Relaxed structures: Pm-3m KNiF3(110) on Pm-3m SrTiO3(110)

1 cell of KNiF3(110) on 2 of SrTiO3(110), with [1-10] along [1-10]; the film is strained by −1.8% and −1.8% in the plane and +1.3% along its normal. The learned potential PET-MAD placed the film on the substrate, for up to three pairs of terminations. DFT then relaxed up to 6 Å on each side of the interface, with the rest of the substrate held and the rest of the film rigid, and the same atoms of each slab alone.

The interface (42 F, 14 K, 14 Ni, 42 O, 14 Sr and 14 Ti atoms), relaxed in r2SCAN+rVV10:
140
Lattice="0 5.5182 0 -7.804 0 0 0 0 51.84" pbc="T T F"
O -5.85 4.438 6.585
O -1.948 4.438 6.585
O -7.802 2.602 7.49
O -3.9 2.602 7.49
Ti -5.852 3.034 7.613
Ti -1.95 3.034 7.613
Sr -7.802 0.075 7.667
Sr -3.901 0.075 7.667
O -5.852 1.203 8.903
O -1.95 1.203 8.903
O -5.854 3.964 9.163
O -1.952 3.964 9.163
Ti -5.851 0.065 10.39
Ti -1.949 0.065 10.39
Sr -7.803 2.793 10.437
Sr -3.901 2.793 10.437
O -3.902 5.502 10.398
O 0 5.502 10.398
O -5.853 1.38 11.783
O -1.951 1.38 11.783
O -5.853 4.139 11.783
O -1.951 4.139 11.783
Sr -3.902 0 13.163
Sr 0 0 13.163
Ti -5.853 2.759 13.163
O -3.902 2.759 13.163
Ti -1.951 2.759 13.163
O 0 2.759 13.163
O -5.853 1.38 14.543
O -1.951 1.38 14.543
O -5.853 4.139 14.543
O -1.951 4.139 14.543
Ti -5.853 0 15.922
O -3.902 0 15.922
Ti -1.951 0 15.922
O 0 0 15.922
Sr -3.902 2.759 15.922
Sr 0 2.759 15.922
O -5.853 1.38 17.302
O -1.951 1.38 17.302
O -5.853 4.139 17.302
O -1.951 4.139 17.302
Sr -3.902 0 18.681
Sr 0 0 18.681
Ti -5.853 2.759 18.681
O -3.902 2.759 18.681
Ti -1.951 2.759 18.681
O 0 2.759 18.681
O -5.852 4.133 20.035
O -1.951 4.135 20.033
O -5.853 1.379 20.079
O -1.95 1.382 20.082
Ti -5.859 0.038 21.436
Ti -1.957 0.038 21.436
Sr -3.905 2.774 21.425
Sr -0.003 2.774 21.425
O -3.901 5.488 21.433
O 0.001 5.485 21.435
O -5.851 4.041 22.744
O -1.953 4.037 22.741
O -5.853 1.257 22.876
O -1.95 1.253 22.879
O 0 2.669 24.149
Sr -3.905 0.041 24.202
Sr -0.002 0.041 24.203
O -3.902 2.666 24.151
Ti -5.856 2.884 24.17
Ti -1.954 2.884 24.169
O -5.853 4.157 25.468
O -1.952 4.159 25.465
F -5.855 1.344 25.592
F -1.949 1.346 25.594
F -3.903 5.504 26.946
F -0.001 5.502 26.948
Ni -5.854 5.394 26.976
Ni -1.952 5.394 26.976
K -3.903 2.72 27.057
K -0.001 2.72 27.058
F -5.854 1.271 28.429
F -1.952 1.269 28.43
F -1.953 4.049 28.437
F -5.853 4.05 28.439
Ni -5.854 2.66 29.859
F -3.903 2.67 29.86
Ni -1.952 2.66 29.858
F -0.001 2.671 29.859
K -3.903 5.434 29.858
K -0.001 5.434 29.858
F -5.854 1.286 31.287
F -1.951 1.287 31.288
F -5.854 4.046 31.282
F -1.952 4.047 31.281
K -3.903 2.665 32.715
K -0.001 2.665 32.715
Ni -5.854 5.424 32.715
F -3.903 5.424 32.715
Ni -1.952 5.424 32.715
F -0.001 5.424 32.715
F -5.854 1.285 34.139
F -1.952 1.285 34.139
F -5.854 4.044 34.139
F -1.952 4.044 34.139
Ni -5.854 2.665 35.562
F -3.903 2.665 35.562
Ni -1.952 2.665 35.562
F -0.001 2.665 35.562
K -3.903 5.424 35.562
K -0.001 5.424 35.562
F -5.854 1.285 36.986
F -1.952 1.285 36.986
F -5.854 4.044 36.986
F -1.952 4.044 36.986
K -3.903 2.665 38.41
K -0.001 2.665 38.41
Ni -5.854 5.424 38.41
F -3.903 5.424 38.41
Ni -1.952 5.424 38.41
F -0.001 5.424 38.41
F -5.854 1.285 39.834
F -1.952 1.285 39.834
F -5.854 4.044 39.834
F -1.952 4.044 39.834
F -3.902 2.675 41.246
F 0 2.676 41.245
K -3.901 5.397 41.222
K 0 5.398 41.222
Ni -5.853 2.661 41.259
Ni -1.95 2.66 41.258
F -5.855 1.195 42.549
F -1.952 1.196 42.547
F -5.855 3.941 42.788
F -1.952 3.939 42.787
Ni -5.853 5.483 44.009
Ni -1.951 5.483 44.008
F -3.902 5.197 44.137
F 0 5.196 44.138
K -3.904 2.551 44.269
K -0.002 2.551 44.27
F -5.856 1.312 45.3
F -1.955 1.311 45.3

The strained slab of Pm-3m KNiF3(110) alone (42 F, 14 K and 14 Ni atoms), relaxed in r2SCAN+rVV10:
70
Lattice="0 5.5182 0 -7.804 0 0 0 0 33.6" pbc="T T F"
F -5.854 1.351 7.045
F -1.952 1.351 7.045
K -3.903 2.557 8.123
K -0.001 2.557 8.123
F -3.903 5.256 8.231
F -0.001 5.256 8.231
Ni -5.854 5.477 8.293
Ni -1.952 5.477 8.293
F -5.854 3.936 9.54
F -1.952 3.936 9.54
F -5.854 1.177 9.812
F -1.952 1.177 9.812
Ni -5.854 2.672 11.091
F -3.903 2.675 11.098
Ni -1.952 2.672 11.091
F -0.001 2.675 11.098
K -3.903 5.407 11.12
K -0.001 5.407 11.12
F -5.853 4.09 12.486
F -1.951 4.09 12.486
F -5.853 1.338 12.56
F -1.951 1.338 12.56
K -3.901 2.684 13.944
K 0.001 2.684 13.944
Ni -5.852 5.444 13.944
F -3.901 5.444 13.944
Ni -1.95 5.444 13.944
F 0.001 5.444 13.944
F -5.852 1.305 15.367
F -1.95 1.305 15.367
F -5.852 4.064 15.367
F -1.95 4.064 15.367
Ni -5.852 2.684 16.791
F -3.901 2.684 16.791
Ni -1.95 2.684 16.791
F 0.001 2.684 16.791
K -3.901 5.444 16.791
K 0.001 5.444 16.791
F -5.852 1.305 18.215
F -1.95 1.305 18.215
F -5.852 4.064 18.215
F -1.95 4.064 18.215
K -3.901 2.684 19.639
K 0.001 2.684 19.639
Ni -5.852 5.444 19.639
F -3.901 5.444 19.639
Ni -1.95 5.444 19.639
F 0.001 5.444 19.639
F -5.852 1.305 21.063
F -1.95 1.305 21.063
F -5.852 4.064 21.063
F -1.95 4.064 21.063
F -7.803 2.695 22.474
Ni -5.851 2.68 22.488
F -3.901 2.695 22.475
Ni -1.949 2.68 22.487
K -7.802 5.418 22.451
K -3.9 5.417 22.45
F -5.854 1.215 23.777
F -1.951 1.216 23.776
F -5.853 3.961 24.017
F -1.951 3.959 24.016
Ni -5.852 5.503 25.237
Ni -1.95 5.503 25.237
F -7.803 5.215 25.366
F -3.901 5.217 25.366
K -3.902 2.57 25.497
K -0.001 2.571 25.498
F -5.854 1.332 26.529
F -1.953 1.331 26.529
